Relaxed structures from a DFT study of the bcc Mo(110) / Y-terminated C15 Al2Y(111) junction

They can include metastable forms and reference structures, such as a clean host or a free molecule. Learned potentials proposed many of the starting structures, and made any amorphous part.

The stack (Al54Mo114Y36), relaxed in r2SCAN under constraints:
204
Lattice="11.1795 0 0 3.1534 14.3905 0 0 0 35" pbc="T T F"
Mo 1.527 0.313 6.5
Mo 4.58 0.939 6.5
Mo 7.634 1.564 6.5
Mo 10.687 2.19 6.5
Mo 2.561 2.816 6.5
Mo 5.615 3.441 6.5
Mo 8.668 4.067 6.5
Mo 11.722 4.693 6.5
Mo 3.596 5.318 6.5
Mo 6.649 5.944 6.5
Mo 9.703 6.57 6.5
Mo 1.577 7.195 6.5
Mo 4.63 7.821 6.5
Mo 7.684 8.447 6.5
Mo 10.737 9.072 6.5
Mo 2.611 9.698 6.5
Mo 5.665 10.324 6.5
Mo 8.718 10.949 6.5
Mo 11.772 11.575 6.5
Mo 3.646 12.201 6.5
Mo 6.699 12.826 6.5
Mo 9.753 13.452 6.5
Mo 12.806 14.078 6.5
Mo 0 0 8.729
Mo 3.053 0.626 8.729
Mo 6.107 1.251 8.729
Mo 9.16 1.877 8.729
Mo 1.034 2.503 8.729
Mo 4.088 3.128 8.729
Mo 7.141 3.754 8.729
Mo 10.195 4.38 8.729
Mo 2.069 5.005 8.729
Mo 5.122 5.631 8.729
Mo 8.176 6.257 8.729
Mo 11.229 6.882 8.729
Mo 3.103 7.508 8.729
Mo 6.157 8.134 8.729
Mo 9.21 8.759 8.729
Mo 12.264 9.385 8.729
Mo 4.138 10.011 8.729
Mo 7.191 10.636 8.729
Mo 10.245 11.262 8.729
Mo 13.298 11.888 8.729
Mo 5.172 12.514 8.729
Mo 8.226 13.139 8.729
Mo 11.279 13.765 8.729
Mo 6.644 5.927 10.95
Mo 9.705 6.571 10.947
Mo 4.635 7.815 10.938
Mo 7.694 8.442 10.943
Mo 1.522 0.319 10.982
Mo 4.566 0.932 10.973
Mo 7.628 1.562 10.961
Mo 10.694 2.196 10.98
Mo 2.55 2.816 10.983
Mo 5.597 3.419 10.964
Mo 8.662 4.065 10.954
Mo 11.726 4.695 10.971
Mo 3.591 5.304 10.971
Mo 1.576 7.187 10.953
Mo 10.742 9.083 10.95
Mo 2.617 9.707 10.951
Mo 5.676 10.327 10.954
Mo 8.727 10.948 10.953
Mo 11.775 11.587 10.957
Mo 3.644 12.216 10.951
Mo 6.705 12.832 10.961
Mo 9.757 13.453 10.959
Mo 12.805 14.095 10.962
Mo 3.097 7.505 13.143
Mo 6.191 8.109 13.135
Mo 4.145 10.027 13.138
Mo 11.168 0.031 13.233
Mo 3.019 0.649 13.243
Mo 6.083 1.231 13.179
Mo 9.145 1.901 13.174
Mo 7.115 3.742 13.159
Mo 10.187 4.4 13.163
Mo 5.131 5.58 13.157
Mo 8.185 6.261 13.155
Mo 11.242 6.914 13.157
Mo 9.223 8.755 13.161
Mo 12.292 9.41 13.166
Mo 7.217 10.601 13.176
Mo 10.266 11.268 13.179
Mo 13.301 11.937 13.17
Mo 5.193 12.503 13.198
Mo 8.238 13.099 13.176
Mo 11.261 13.776 13.189
Mo 1.021 2.527 13.259
Mo 4.058 3.113 13.257
Mo 2.069 4.985 13.272
Mo 4.603 7.803 15.129
Mo 7.497 1.515 15.334
Mo 8.682 4.133 15.292
Mo 9.703 6.582 15.326
Mo 10.825 9.155 15.349
Mo 2.691 9.747 15.342
Mo 3.791 12.187 15.327
Mo 6.624 12.749 15.333
Mo 4.487 0.744 15.381
Mo 10.603 2.376 15.416
Mo 5.554 3.367 15.427
Mo 3.677 5.409 15.442
Mo 6.655 5.86 15.395
Mo 1.647 7.322 15.419
Mo 7.695 8.362 15.437
Mo 5.829 10.215 15.43
Mo 8.84 10.899 15.398
Mo 11.885 11.659 15.391
Mo 9.727 13.413 15.392
Mo 1.318 0.221 15.473
Mo 11.697 4.892 15.451
Mo 12.704 14.211 15.452
Y 2.487 2.845 16.395
Y 5.341 7.781 17.648
Al 5.367 1.444 17.742
Y 8.018 2.962 17.707
Al 2.35 5.955 17.733
Al 8.089 6.179 17.651
Y 10.855 7.622 17.737
Al 10.705 10.903 17.675
Y 13.674 12.464 17.736
Y 8.104 12.661 17.722
Al 10.777 1.162 17.784
Al 5.271 11.053 17.863
Y 10.813 4.388 18.37
Y 5.13 4.556 18.367
Y 2.419 9.27 18.413
Y 8.078 9.406 18.413
Y 11.067 14.074 18.391
Y 5.467 14.204 18.431
Al 0.968 2.117 20.226
Al 3.766 2.147 20.186
Al 6.549 2.127 20.231
Al 2.403 4.508 20.174
Al 3.831 6.908 20.233
Al 6.681 6.925 20.245
Al 9.579 11.731 20.239
Al 9.394 2.109 20.286
Al 8.025 4.557 20.268
Al 9.423 6.909 20.277
Al 12.278 6.886 20.279
Al 10.895 9.341 20.25
Al 5.308 9.358 20.265
Al 3.997 11.735 20.274
Al 6.745 11.738 20.294
Al 12.328 11.699 20.314
Al 13.862 14.148 20.269
Al 8.26 14.191 20.307
Y 5.211 4.533 21.856
Y 10.822 4.522 21.877
Y 2.531 9.326 21.881
Y 8.129 9.338 21.891
Y 11.055 14.132 21.895
Y 5.47 14.157 21.905
Al 2.389 2.931 22.463
Al 7.975 2.945 22.491
Al 5.284 7.722 22.482
Al 10.872 7.723 22.495
Al 8.205 12.538 22.502
Al 13.793 12.526 22.505
Y 2.448 6.132 23.047
Y 8.043 6.13 23.04
Y 5.354 10.929 23.048
Y 10.946 10.927 23.047
Y 5.145 1.339 23.056
Y 10.714 1.328 23.059
Al 2.344 1.34 24.768
Al 7.934 1.34 24.768
Al 1.006 3.738 24.768
Al 3.801 3.738 24.768
Al 6.596 3.738 24.768
Al 9.391 3.738 24.768
Al 5.258 6.137 24.768
Al 10.848 6.137 24.768
Al 3.92 8.535 24.768
Al 6.715 8.535 24.768
Al 9.51 8.535 24.768
Al 12.305 8.535 24.768
Al 2.583 10.933 24.768
Al 8.173 10.933 24.768
Al 4.04 13.332 24.768
Al 6.835 13.332 24.768
Al 9.63 13.332 24.768
Al 12.425 13.332 24.768
Y 5.148 1.344 26.468
Y 10.738 1.344 26.468
Y 2.473 6.141 26.468
Y 8.063 6.141 26.468
Y 5.387 10.937 26.468
Y 10.977 10.937 26.468
Al 5.224 4.54 27.034
Al 10.814 4.54 27.034
Al 2.549 9.337 27.034
Al 8.138 9.337 27.034
Al 5.463 14.134 27.034
Al 11.053 14.134 27.034
Y 2.386 2.939 27.599
Y 7.975 2.939 27.599
Y 5.3 7.736 27.599
Y 10.89 7.736 27.599
Y 8.214 12.533 27.599
Y 13.804 12.533 27.599

The stack (Al54Mo114Y36), relaxed in r2SCAN under constraints:
204
Lattice="11.1795 0 0 3.1534 14.3905 0 0 0 35" pbc="T T F"
Mo 1.527 0.313 6.5
Mo 4.58 0.939 6.5
Mo 7.634 1.564 6.5
Mo 10.687 2.19 6.5
Mo 2.561 2.816 6.5
Mo 5.615 3.441 6.5
Mo 8.668 4.067 6.5
Mo 11.722 4.693 6.5
Mo 3.596 5.318 6.5
Mo 6.649 5.944 6.5
Mo 9.703 6.57 6.5
Mo 1.577 7.195 6.5
Mo 4.63 7.821 6.5
Mo 7.684 8.447 6.5
Mo 10.737 9.072 6.5
Mo 2.611 9.698 6.5
Mo 5.665 10.324 6.5
Mo 8.718 10.949 6.5
Mo 11.772 11.575 6.5
Mo 3.646 12.201 6.5
Mo 6.699 12.826 6.5
Mo 9.753 13.452 6.5
Mo 12.806 14.078 6.5
Mo 0 0 8.729
Mo 3.053 0.626 8.729
Mo 6.107 1.251 8.729
Mo 9.16 1.877 8.729
Mo 1.034 2.503 8.729
Mo 4.088 3.128 8.729
Mo 7.141 3.754 8.729
Mo 10.195 4.38 8.729
Mo 2.069 5.005 8.729
Mo 5.122 5.631 8.729
Mo 8.176 6.257 8.729
Mo 11.229 6.882 8.729
Mo 3.103 7.508 8.729
Mo 6.157 8.134 8.729
Mo 9.21 8.759 8.729
Mo 12.264 9.385 8.729
Mo 4.138 10.011 8.729
Mo 7.191 10.636 8.729
Mo 10.245 11.262 8.729
Mo 13.298 11.888 8.729
Mo 5.172 12.514 8.729
Mo 8.226 13.139 8.729
Mo 11.279 13.765 8.729
Mo 9.709 6.565 10.95
Mo 4.639 7.813 10.942
Mo 7.7 8.445 10.948
Mo 2.619 9.712 10.945
Mo 3.642 12.214 10.942
Mo 1.523 0.32 10.975
Mo 4.566 0.935 10.979
Mo 7.624 1.561 10.959
Mo 10.69 2.2 10.967
Mo 2.553 2.821 10.978
Mo 5.598 3.423 10.966
Mo 8.662 4.063 10.958
Mo 11.727 4.697 10.965
Mo 3.594 5.306 10.973
Mo 6.648 5.927 10.954
Mo 1.58 7.194 10.958
Mo 10.744 9.081 10.953
Mo 5.68 10.329 10.954
Mo 8.725 10.942 10.961
Mo 11.767 11.577 10.959
Mo 6.705 12.833 10.967
Mo 9.747 13.447 10.959
Mo 12.8 14.084 10.954
Mo 3.101 7.522 13.139
Mo 6.204 8.115 13.131
Mo 4.16 10.041 13.121
Mo 11.152 0.024 13.168
Mo 6.08 1.225 13.179
Mo 9.144 1.886 13.165
Mo 1.021 2.527 13.235
Mo 7.12 3.736 13.174
Mo 10.188 4.391 13.166
Mo 5.138 5.576 13.172
Mo 8.188 6.249 13.169
Mo 11.254 6.905 13.153
Mo 9.227 8.743 13.171
Mo 12.292 9.399 13.179
Mo 7.209 10.609 13.221
Mo 10.26 11.257 13.188
Mo 13.286 11.915 13.175
Mo 5.19 12.512 13.185
Mo 8.231 13.092 13.184
Mo 11.255 13.757 13.181
Mo 3.023 0.665 13.257
Mo 4.065 3.123 13.261
Mo 2.067 5.009 13.268
Mo 4.676 7.82 15.086
Mo 7.54 1.5 15.345
Mo 8.675 4.086 15.332
Mo 9.684 6.536 15.308
Mo 10.893 9.138 15.326
Mo 3.753 12.211 15.268
Mo 1.274 0.267 15.393
Mo 4.554 0.795 15.431
Mo 10.616 2.268 15.351
Mo 5.552 3.334 15.411
Mo 11.688 4.871 15.418
Mo 3.633 5.475 15.445
Mo 2.792 9.785 15.378
Mo 11.848 11.611 15.42
Mo 6.594 12.788 15.365
Mo 9.683 13.373 15.385
Mo 12.672 14.136 15.406
Mo 6.644 5.855 15.471
Mo 1.669 7.313 15.48
Mo 7.726 8.296 15.477
Mo 5.832 10.297 15.472
Mo 8.815 10.833 15.452
Y 2.47 2.848 16.265
Y 7.624 3.044 17.733
Al 10.33 4.537 17.668
Al 4.96 4.723 17.742
Y 10.453 7.726 17.721
Y 4.868 7.898 17.654
Y 13.577 12.473 17.705
Al 10.95 14.198 17.683
Al 13.051 9.264 17.76
Al 7.718 9.543 17.829
Y 8.019 12.659 17.754
Al 5.382 14.215 17.796
Y 10.624 1.408 18.305
Y 2.08 5.949 18.327
Y 7.723 6.272 18.398
Y 10.587 11.032 18.403
Y 4.9 1.487 18.494
Y 5.08 11.093 18.482
Al 2.066 1.433 20.188
Al 3.494 3.804 20.233
Al 11.851 3.79 20.243
Al 4.91 6.193 20.222
Al 11.939 8.611 20.245
Al 12.104 13.409 20.225
Al 7.629 1.39 20.263
Al 6.24 3.832 20.29
Al 9.102 3.811 20.251
Al 10.497 6.153 20.288
Al 3.532 8.615 20.287
Al 6.369 8.631 20.263
Al 9.123 8.628 20.305
Al 7.818 10.996 20.299
Al 13.394 10.961 20.316
Al 3.767 13.439 20.281
Al 6.51 13.432 20.274
Al 9.356 13.431 20.336
Y 10.415 1.413 21.845
Y 4.801 1.418 21.91
Y 2.115 6.185 21.851
Y 7.71 6.199 21.902
Y 5.02 11.008 21.927
Y 10.611 11.007 21.921
Al 2.055 3.013 22.481
Al 7.653 2.998 22.5
Al 4.944 7.804 22.493
Al 10.544 7.791 22.505
Al 7.886 12.617 22.524
Al 13.472 12.618 22.501
Y 4.897 4.62 23.058
Y 10.47 4.605 23.063
Y 2.197 9.402 23.059
Y 7.791 9.408 23.061
Y 5.138 14.205 23.066
Y 10.737 14.211 23.057
Al 0.626 2.207 24.779
Al 3.421 2.207 24.779
Al 6.216 2.207 24.779
Al 9.011 2.207 24.779
Al 2.083 4.606 24.779
Al 7.673 4.606 24.779
Al 3.54 7.004 24.779
Al 6.335 7.004 24.779
Al 9.13 7.004 24.779
Al 11.925 7.004 24.779
Al 4.998 9.402 24.779
Al 10.587 9.402 24.779
Al 3.66 11.801 24.779
Al 6.455 11.801 24.779
Al 9.25 11.801 24.779
Al 12.044 11.801 24.779
Al 7.912 14.199 24.779
Al 13.502 14.199 24.779
Y 4.868 4.602 26.479
Y 10.458 4.602 26.479
Y 2.193 9.398 26.479
Y 7.783 9.398 26.479
Y 5.107 14.195 26.479
Y 10.697 14.195 26.479
Al 4.793 1.405 27.044
Al 10.382 1.405 27.044
Al 2.117 6.202 27.044
Al 7.707 6.202 27.044
Al 5.032 10.999 27.044
Al 10.621 10.999 27.044
Y 2.041 3.006 27.61
Y 7.631 3.006 27.61
Y 4.956 7.803 27.61
Y 10.545 7.803 27.61
Y 7.87 12.6 27.61
Y 13.46 12.6 27.61

The stack (Al54Mo115Y36), relaxed in r2SCAN under constraints:
205
Lattice="11.1795 0 0 3.1534 14.3905 0 0 0 35" pbc="T T F"
Mo 1.527 0.313 6.5
Mo 4.58 0.939 6.5
Mo 7.634 1.564 6.5
Mo 10.687 2.19 6.5
Mo 2.561 2.816 6.5
Mo 5.615 3.441 6.5
Mo 8.668 4.067 6.5
Mo 11.722 4.693 6.5
Mo 3.596 5.318 6.5
Mo 6.649 5.944 6.5
Mo 9.703 6.57 6.5
Mo 1.577 7.195 6.5
Mo 4.63 7.821 6.5
Mo 7.684 8.447 6.5
Mo 10.737 9.072 6.5
Mo 2.611 9.698 6.5
Mo 5.665 10.324 6.5
Mo 8.718 10.949 6.5
Mo 11.772 11.575 6.5
Mo 3.646 12.201 6.5
Mo 6.699 12.826 6.5
Mo 9.753 13.452 6.5
Mo 12.806 14.078 6.5
Mo 0 0 8.729
Mo 3.053 0.626 8.729
Mo 6.107 1.251 8.729
Mo 9.16 1.877 8.729
Mo 1.034 2.503 8.729
Mo 4.088 3.128 8.729
Mo 7.141 3.754 8.729
Mo 10.195 4.38 8.729
Mo 2.069 5.005 8.729
Mo 5.122 5.631 8.729
Mo 8.176 6.257 8.729
Mo 11.229 6.882 8.729
Mo 3.103 7.508 8.729
Mo 6.157 8.134 8.729
Mo 9.21 8.759 8.729
Mo 12.264 9.385 8.729
Mo 4.138 10.011 8.729
Mo 7.191 10.636 8.729
Mo 10.245 11.262 8.729
Mo 13.298 11.888 8.729
Mo 5.172 12.514 8.729
Mo 8.226 13.139 8.729
Mo 11.279 13.765 8.729
Mo 2.554 2.82 10.949
Mo 5.618 3.43 10.945
Mo 1.517 0.31 10.966
Mo 4.574 0.929 10.964
Mo 7.629 1.556 10.964
Mo 10.677 2.192 10.955
Mo 8.667 4.065 10.96
Mo 11.722 4.702 10.956
Mo 3.597 5.318 10.956
Mo 6.653 5.934 10.957
Mo 9.709 6.566 10.959
Mo 12.756 7.213 10.951
Mo 4.64 7.819 10.95
Mo 7.698 8.446 10.958
Mo 10.743 9.08 10.964
Mo 2.617 9.712 10.959
Mo 5.674 10.33 10.967
Mo 8.723 10.94 10.968
Mo 11.766 11.575 10.972
Mo 3.636 12.215 10.954
Mo 6.705 12.815 10.96
Mo 9.75 13.441 10.969
Mo 12.799 14.078 10.966
Mo 4.149 10.049 13.148
Mo 11.154 0.036 13.197
Mo 3.047 0.61 13.162
Mo 6.081 1.224 13.187
Mo 9.151 1.882 13.184
Mo 1.002 2.525 13.162
Mo 4.084 3.137 13.171
Mo 7.125 3.73 13.182
Mo 10.186 4.373 13.179
Mo 2.059 5.059 13.174
Mo 5.137 5.582 13.174
Mo 8.184 6.246 13.187
Mo 11.254 6.896 13.174
Mo 3.104 7.515 13.163
Mo 6.198 8.123 13.155
Mo 9.222 8.74 13.189
Mo 12.287 9.398 13.202
Mo 7.202 10.608 13.242
Mo 10.261 11.251 13.211
Mo 13.289 11.916 13.2
Mo 5.168 12.52 13.218
Mo 8.226 13.092 13.194
Mo 11.259 13.756 13.201
Mo 4.678 7.82 15.108
Mo 2.59 2.834 15.162
Mo 9.663 6.514 15.322
Mo 3.735 12.238 15.338
Mo 4.492 0.884 15.374
Mo 7.541 1.487 15.365
Mo 5.547 3.355 15.437
Mo 8.679 4.068 15.352
Mo 11.749 4.788 15.41
Mo 10.897 9.121 15.364
Mo 2.793 9.793 15.404
Mo 11.797 11.607 15.428
Mo 6.557 12.835 15.362
Mo 9.652 13.367 15.408
Mo 12.694 14.128 15.416
Mo 1.368 0.418 15.46
Mo 10.668 2.281 15.469
Mo 3.569 5.356 15.464
Mo 6.597 5.844 15.467
Mo 1.656 7.27 15.498
Mo 7.726 8.276 15.494
Mo 5.811 10.298 15.504
Mo 8.783 10.808 15.473
Y 1.861 2.868 17.683
Al 10.29 4.46 17.665
Y 10.343 7.686 17.744
Y 4.779 7.819 17.676
Y 13.452 12.372 17.744
Al 10.844 14.128 17.696
Y 7.52 3.009 17.761
Al 4.821 4.64 17.801
Al 12.949 9.217 17.754
Y 7.883 12.596 17.768
Al 7.613 9.49 17.86
Al 5.115 14.032 17.909
Y 7.636 6.194 18.437
Y 10.466 10.969 18.44
Y 10.307 1.242 18.462
Y 4.784 1.392 18.468
Y 2 6.059 18.451
Y 4.95 10.979 18.527
Al 1.904 1.303 20.317
Al 7.494 1.312 20.301
Al 3.37 3.73 20.291
Al 6.114 3.749 20.334
Al 8.962 3.739 20.318
Al 11.705 3.725 20.298
Al 4.801 6.123 20.271
Al 10.367 6.095 20.329
Al 3.413 8.531 20.322
Al 6.256 8.546 20.31
Al 11.822 8.537 20.286
Al 9.006 8.553 20.348
Al 7.696 10.917 20.333
Al 3.615 13.32 20.348
Al 6.374 13.325 20.329
Al 11.965 13.318 20.279
Al 13.27 10.876 20.364
Al 9.217 13.347 20.37
Y 4.679 1.325 21.946
Y 10.259 1.321 21.943
Y 1.984 6.116 21.934
Y 7.581 6.124 21.955
Y 4.89 10.91 21.982
Y 10.487 10.924 21.965
Al 1.923 2.928 22.541
Al 4.822 7.722 22.541
Al 7.515 2.924 22.55
Al 10.412 7.718 22.553
Al 7.755 12.527 22.568
Al 13.332 12.518 22.559
Y 4.761 4.53 23.095
Y 10.345 4.523 23.099
Y 2.066 9.319 23.111
Y 7.667 9.329 23.111
Y 5.006 14.122 23.109
Y 10.598 14.125 23.109
Al 0.493 2.123 24.829
Al 3.288 2.123 24.829
Al 6.083 2.123 24.829
Al 8.878 2.123 24.829
Al 1.951 4.521 24.829
Al 7.54 4.521 24.829
Al 3.408 6.92 24.829
Al 6.203 6.92 24.829
Al 8.997 6.92 24.829
Al 11.792 6.92 24.829
Al 4.865 9.318 24.829
Al 10.455 9.318 24.829
Al 3.527 11.717 24.829
Al 6.322 11.717 24.829
Al 9.117 11.717 24.829
Al 11.912 11.717 24.829
Al 7.779 14.115 24.829
Al 13.369 14.115 24.829
Y 4.736 4.517 26.53
Y 10.326 4.517 26.53
Y 2.06 9.314 26.53
Y 7.65 9.314 26.53
Y 4.975 14.111 26.53
Y 10.565 14.111 26.53
Al 4.66 1.321 27.095
Al 10.25 1.321 27.095
Al 1.985 6.118 27.095
Al 7.574 6.118 27.095
Al 4.899 10.915 27.095
Al 10.489 10.915 27.095
Y 1.909 2.922 27.66
Y 7.498 2.922 27.66
Y 4.823 7.719 27.66
Y 10.413 7.719 27.66
Y 7.737 12.515 27.66
Y 13.327 12.515 27.66

The stack (Al54Mo113Y36), relaxed in r2SCAN under constraints:
203
Lattice="11.1795 0 0 3.1534 14.3905 0 0 0 35" pbc="T T F"
Mo 1.527 0.313 6.5
Mo 4.58 0.939 6.5
Mo 7.634 1.564 6.5
Mo 10.687 2.19 6.5
Mo 2.561 2.816 6.5
Mo 5.615 3.441 6.5
Mo 8.668 4.067 6.5
Mo 11.722 4.693 6.5
Mo 3.596 5.318 6.5
Mo 6.649 5.944 6.5
Mo 9.703 6.57 6.5
Mo 1.577 7.195 6.5
Mo 4.63 7.821 6.5
Mo 7.684 8.447 6.5
Mo 10.737 9.072 6.5
Mo 2.611 9.698 6.5
Mo 5.665 10.324 6.5
Mo 8.718 10.949 6.5
Mo 11.772 11.575 6.5
Mo 3.646 12.201 6.5
Mo 6.699 12.826 6.5
Mo 9.753 13.452 6.5
Mo 12.806 14.078 6.5
Mo 0 0 8.729
Mo 3.053 0.626 8.729
Mo 6.107 1.251 8.729
Mo 9.16 1.877 8.729
Mo 1.034 2.503 8.729
Mo 4.088 3.128 8.729
Mo 7.141 3.754 8.729
Mo 10.195 4.38 8.729
Mo 2.069 5.005 8.729
Mo 5.122 5.631 8.729
Mo 8.176 6.257 8.729
Mo 11.229 6.882 8.729
Mo 3.103 7.508 8.729
Mo 6.157 8.134 8.729
Mo 9.21 8.759 8.729
Mo 12.264 9.385 8.729
Mo 4.138 10.011 8.729
Mo 7.191 10.636 8.729
Mo 10.245 11.262 8.729
Mo 13.298 11.888 8.729
Mo 5.172 12.514 8.729
Mo 8.226 13.139 8.729
Mo 11.279 13.765 8.729
Mo 7.622 1.56 10.948
Mo 8.661 4.064 10.945
Mo 9.713 6.57 10.946
Mo 10.744 9.077 10.949
Mo 11.767 11.575 10.949
Mo 3.644 12.198 10.944
Mo 12.8 14.085 10.944
Mo 1.523 0.32 10.964
Mo 4.565 0.935 10.97
Mo 10.69 2.203 10.96
Mo 2.553 2.823 10.968
Mo 5.592 3.445 10.975
Mo 11.732 4.702 10.959
Mo 3.598 5.319 10.984
Mo 6.643 5.937 10.967
Mo 1.602 7.195 10.973
Mo 4.643 7.817 10.971
Mo 7.68 8.44 10.973
Mo 2.625 9.707 10.953
Mo 5.677 10.318 10.964
Mo 8.721 10.935 10.957
Mo 6.702 12.831 10.957
Mo 9.746 13.445 10.951
Mo 11.147 0.025 13.148
Mo 9.137 1.887 13.145
Mo 10.189 4.391 13.145
Mo 8.187 6.243 13.148
Mo 11.264 6.904 13.139
Mo 3.019 0.662 13.232
Mo 6.072 1.227 13.16
Mo 1.021 2.525 13.215
Mo 4.064 3.117 13.242
Mo 7.116 3.728 13.152
Mo 5.125 5.652 13.246
Mo 3.139 7.539 13.231
Mo 6.168 8.113 13.242
Mo 9.235 8.735 13.159
Mo 12.3 9.401 13.155
Mo 4.185 9.991 13.191
Mo 7.214 10.609 13.212
Mo 10.268 11.254 13.171
Mo 13.288 11.925 13.153
Mo 5.178 12.517 13.165
Mo 8.228 13.086 13.163
Mo 11.251 13.759 13.162
Mo 2.076 5.004 13.251
Mo 7.54 1.499 15.325
Mo 10.619 2.267 15.324
Mo 8.667 4.075 15.305
Mo 9.711 6.523 15.28
Mo 10.893 9.135 15.296
Mo 2.758 9.867 15.343
Mo 3.742 12.239 15.26
Mo 6.582 12.797 15.332
Mo 1.259 0.286 15.363
Mo 4.562 0.807 15.394
Mo 5.529 3.317 15.382
Mo 11.684 4.844 15.377
Mo 3.598 5.402 15.357
Mo 6.674 5.79 15.432
Mo 1.705 7.311 15.419
Mo 7.753 8.274 15.405
Mo 5.897 10.363 15.434
Mo 8.844 10.825 15.427
Mo 11.85 11.606 15.383
Mo 9.667 13.375 15.366
Mo 12.663 14.134 15.382
Y 2.431 2.825 16.362
Y 4.782 7.85 16.8
Al 10.324 4.528 17.624
Y 7.603 3.046 17.696
Al 4.933 4.736 17.665
Y 10.436 7.725 17.672
Al 13.077 9.242 17.71
Y 13.542 12.466 17.673
Y 7.979 12.613 17.711
Al 10.922 14.191 17.651
Al 7.683 9.52 17.753
Al 5.324 14.146 17.76
Y 10.576 1.382 18.255
Y 2.091 5.987 18.266
Y 7.669 6.282 18.313
Y 10.57 11.012 18.342
Y 4.901 1.432 18.431
Y 5.008 10.976 18.389
Al 2.042 1.4 20.109
Al 3.468 3.785 20.123
Al 4.883 6.193 20.058
Al 3.53 8.556 20.077
Al 6.317 8.589 20.119
Al 7.606 1.363 20.2
Al 6.203 3.822 20.221
Al 9.082 3.789 20.195
Al 11.832 3.768 20.152
Al 10.469 6.128 20.212
Al 9.082 8.593 20.233
Al 11.926 8.577 20.175
Al 7.776 10.947 20.226
Al 13.375 10.911 20.244
Al 3.745 13.399 20.219
Al 6.478 13.39 20.214
Al 12.075 13.376 20.176
Al 9.328 13.399 20.27
Y 4.774 1.392 21.83
Y 10.391 1.382 21.774
Y 2.099 6.158 21.766
Y 7.667 6.177 21.805
Y 4.993 10.955 21.836
Y 10.583 10.966 21.837
Al 2.031 2.988 22.395
Al 7.625 2.977 22.425
Al 4.909 7.774 22.373
Al 10.518 7.756 22.426
Al 7.853 12.578 22.447
Al 13.449 12.576 22.427
Y 4.868 4.586 22.981
Y 10.444 4.577 22.984
Y 2.17 9.366 22.977
Y 7.766 9.372 22.985
Y 5.112 14.17 22.986
Y 10.709 14.176 22.98
Al 0.599 2.174 24.696
Al 3.393 2.174 24.696
Al 6.188 2.174 24.696
Al 8.983 2.174 24.696
Al 2.056 4.572 24.696
Al 7.646 4.572 24.696
Al 3.513 6.971 24.696
Al 6.308 6.971 24.696
Al 9.103 6.971 24.696
Al 11.898 6.971 24.696
Al 4.97 9.369 24.696
Al 10.56 9.369 24.696
Al 3.632 11.768 24.696
Al 6.427 11.768 24.696
Al 9.222 11.768 24.696
Al 12.017 11.768 24.696
Al 7.885 14.166 24.696
Al 13.474 14.166 24.696
Y 4.841 4.568 26.396
Y 10.431 4.568 26.396
Y 2.166 9.365 26.396
Y 7.755 9.365 26.396
Y 5.08 14.162 26.396
Y 10.67 14.162 26.396
Al 4.765 1.372 26.962
Al 10.355 1.372 26.962
Al 2.09 6.169 26.962
Al 7.68 6.169 26.962
Al 5.004 10.966 26.962
Al 10.594 10.966 26.962
Y 2.014 2.973 27.527
Y 7.604 2.973 27.527
Y 4.928 7.77 27.527
Y 10.518 7.77 27.527
Y 7.843 12.567 27.527
Y 13.432 12.567 27.527
